Relaxed structures: Al0.1875Ga0.8125N/Al0.875Ga0.125N on Al0.1875Ga0.8125N(0001)

Each layer is strained to the substrate's lattice, and an alloy is one quasirandom cell.

Bulk Al0.875Ga0.125N, strained in its (0001) plane (Al0.875Ga0.125N), relaxed in r2SCAN+rVV10:
{"group": "Cm", "cell": {"a": 10.971, "b": 6.334, "c": 9.902, "beta": 90.0}, "sites": [["Al", "2a", 0.1664, 0, 0.6292], ["Al", "2a", 0.1666, 0.5, 0.1276], ["Al", "2a", 0.1668, 0.5, 0.6277], ["Al", "2a", 0.3332, 0.5, 0.8776], ["Al", "2a", 0.3333, 0.5, 0.3777], ["Al", "2a", 0.334, 0, 0.8768], ["Al", "4b", 0.0832, 0.2511, 0.8764], ["Al", "4b", 0.0832, 0.2504, 0.3789], ["Al", "4b", 0.4167, 0.2506, 0.6288], ["Al", "4b", 0.4169, 0.251, 0.1265], ["Ga", "2a", 0.166, 0, 0.1262], ["Ga", "2a", 0.3336, 0, 0.3786], ["N", "2a", 0.163, 0, 0.437], ["N", "2a", 0.1664, 0, 0.9283], ["N", "2a", 0.1666, 0.5, 0.9351], ["N", "2a", 0.167, 0.5, 0.4352], ["N", "2a", 0.333, 0.5, 0.6857], ["N", "2a", 0.3333, 0.5, 0.1846], ["N", "2a", 0.3337, 0, 0.6845], ["N", "2a", 0.3369, 0, 0.1809], ["N", "4b", 0.0814, 0.2556, 0.1867], ["N", "4b", 0.0834, 0.251, 0.6848], ["N", "4b", 0.4169, 0.2504, 0.9342], ["N", "4b", 0.4184, 0.2561, 0.4373]]}

A superlattice of the two layers (28 Al, 20 Ga and 48 N atoms), relaxed in r2SCAN:
96
Lattice="6.334 0 0 -3.167 5.4854 0 0 0 30.2918" pbc="T T T"
N -0.001 3.62 0.65
N 3.168 3.617 0.641
N 1.586 0.953 0.67
N 4.748 0.953 0.665
Al -0.001 1.827 1.254
Al 3.168 1.831 1.263
Ga -1.587 4.569 1.273
Ga 1.587 4.57 1.27
N 0 1.828 3.152
N 3.167 1.87 3.171
N -1.619 4.55 3.233
N 1.619 4.551 3.231
Ga 1.585 0.921 3.812
Ga 4.75 0.921 3.813
Ga 0 3.65 3.824
Al 3.167 3.649 3.822
N 3.167 3.653 5.729
N 1.583 0.916 5.776
N 4.751 0.916 5.776
N 0 3.653 5.786
Ga 0 1.825 6.416
Ga 3.167 1.832 6.404
Ga -1.59 4.569 6.401
Ga 1.59 4.569 6.401
N 0 1.825 8.377
N 3.167 1.827 8.367
N -1.586 4.573 8.372
N 1.586 4.573 8.372
Ga 1.586 0.916 9.016
Ga 4.748 0.916 9.016
Ga 0 3.656 9.004
Ga 3.167 3.654 9.006
N 1.586 0.953 10.993
N 4.748 0.952 10.993
N 0 3.619 10.97
N 3.167 3.615 10.965
Al 0 1.826 11.568
Al 3.167 1.829 11.579
Ga -1.586 4.569 11.582
Ga 1.586 4.569 11.581
N -0.001 1.828 13.465
N 3.168 1.87 13.487
N -1.619 4.55 13.545
N 1.619 4.55 13.545
Ga 1.584 0.92 14.13
Ga 4.75 0.92 14.13
Ga 0 3.65 14.141
Al 3.167 3.649 14.139
N 3.166 3.652 16.049
N 1.583 0.917 16.095
N 4.751 0.916 16.1
N 0.001 3.652 16.105
Al -1.589 4.569 16.643
Al 1.589 4.568 16.648
Al 0.001 1.826 16.661
Al 3.166 1.832 16.651
N 3.165 1.829 18.546
N -1.587 4.573 18.538
N 1.586 4.57 18.549
N 0.002 1.826 18.552
Al 1.584 0.912 19.123
Al 4.75 0.917 19.118
Al -0.004 3.657 19.111
Al 3.171 3.656 19.117
N 1.584 0.912 21.026
N 4.75 0.955 21.014
N -0.038 3.639 21.005
N 3.205 3.638 21.008
Al 0.003 1.831 21.597
Al 3.164 1.83 21.6
Al -1.583 4.572 21.608
Ga 1.583 4.568 21.604
N 0.036 1.851 23.496
N 3.131 1.851 23.498
N -1.583 4.572 23.517
N 1.583 4.532 23.556
Al 1.583 0.915 24.094
Ga 4.751 0.923 24.109
Al -0.006 3.655 24.107
Al 3.174 3.655 24.106
N 1.583 0.915 25.997
N -0.003 3.656 26.008
N 3.17 3.656 26.007
N 4.751 0.918 26.063
Al 0.006 1.831 26.592
Al 3.161 1.831 26.589
Al -1.583 4.574 26.583
Al 1.583 4.567 26.587
N 0.004 1.828 28.485
N 3.163 1.828 28.481
N -1.583 4.576 28.481
N 1.583 4.571 28.484
Al 3.167 3.655 29.046
Al 1.585 0.917 29.063
Al 4.749 0.917 29.053
Al 0 3.657 29.051

A superlattice of the two layers (25 Al, 23 Ga and 48 N atoms), relaxed in r2SCAN:
96
Lattice="6.334 0 0 -3.167 5.4854 0 0 0 30.2918" pbc="T T T"
N 0 1.829 0.613
N 3.167 1.87 0.632
N -1.619 4.551 0.633
N 1.618 4.552 0.691
Ga 1.584 0.914 1.255
Ga 4.749 0.922 1.267
Ga -0.007 3.655 1.269
Al 3.174 3.654 1.263
N 1.584 0.914 3.214
N 4.752 0.917 3.221
N -0.002 3.656 3.225
N 3.171 3.656 3.166
Ga 3.167 1.835 3.839
Ga -1.589 4.57 3.844
Ga 1.592 4.569 3.837
Ga 0.002 1.827 3.852
N 0.001 1.826 5.808
N 3.167 1.829 5.797
N -1.585 4.574 5.807
N 1.586 4.573 5.802
Ga 1.586 0.917 6.445
Ga 4.749 0.917 6.442
Ga 0.001 3.657 6.434
Ga 3.167 3.654 6.436
N 1.586 0.953 8.416
N 4.748 0.953 8.414
N 0 3.619 8.394
N 3.167 3.615 8.389
Al 0 1.826 8.988
Al 3.167 1.829 8.999
Ga -1.586 4.569 9.002
Ga 1.586 4.57 9.002
N -0.001 1.828 10.882
N 3.168 1.869 10.901
N -1.619 4.55 10.959
N 1.618 4.55 10.959
Ga 1.584 0.92 11.538
Ga 4.749 0.92 11.541
Al 3.167 3.649 11.546
Ga 0 3.65 11.55
N 3.166 3.652 13.447
N 1.583 0.917 13.495
N 4.75 0.916 13.5
N 0 3.653 13.506
Ga 0.001 1.826 14.135
Ga 3.166 1.833 14.127
Ga -1.591 4.569 14.118
Ga 1.59 4.567 14.124
N 0.001 1.826 16.096
N 3.165 1.829 16.092
N -1.587 4.572 16.083
N 1.586 4.57 16.096
Al 4.75 0.917 16.65
Al -0.005 3.657 16.643
Al 3.171 3.656 16.65
Al 1.583 0.912 16.653
N 4.749 0.955 18.541
N -0.039 3.639 18.531
N 3.205 3.638 18.536
N 1.584 0.911 18.551
Al 0.003 1.83 19.12
Al 3.163 1.83 19.123
Al -1.583 4.572 19.132
Ga 1.583 4.568 19.128
N 0.036 1.85 21.013
N 3.131 1.85 21.015
N -1.583 4.571 21.035
N 1.583 4.531 21.074
Al 1.583 0.915 21.608
Ga 4.751 0.923 21.624
Al -0.007 3.654 21.62
Al 3.174 3.654 21.62
N 1.583 0.915 23.505
N -0.003 3.655 23.515
N 3.17 3.655 23.515
N 4.751 0.917 23.573
Al 0.007 1.831 24.097
Al 3.159 1.83 24.095
Al -1.583 4.573 24.084
Al 1.583 4.564 24.093
N 0.006 1.829 25.986
N 3.161 1.828 25.982
N -1.583 4.575 25.975
N 1.583 4.568 25.985
Al 4.749 0.916 26.544
Al 3.17 3.656 26.546
Al 1.585 0.913 26.56
Al -0.003 3.658 26.55
N 4.749 0.954 28.435
N -0.036 3.64 28.438
N 3.203 3.637 28.431
N 1.586 0.912 28.457
Al 0 1.829 29.016
Al 3.167 1.832 29.025
Al -1.586 4.57 29.027
Ga 1.587 4.57 29.033
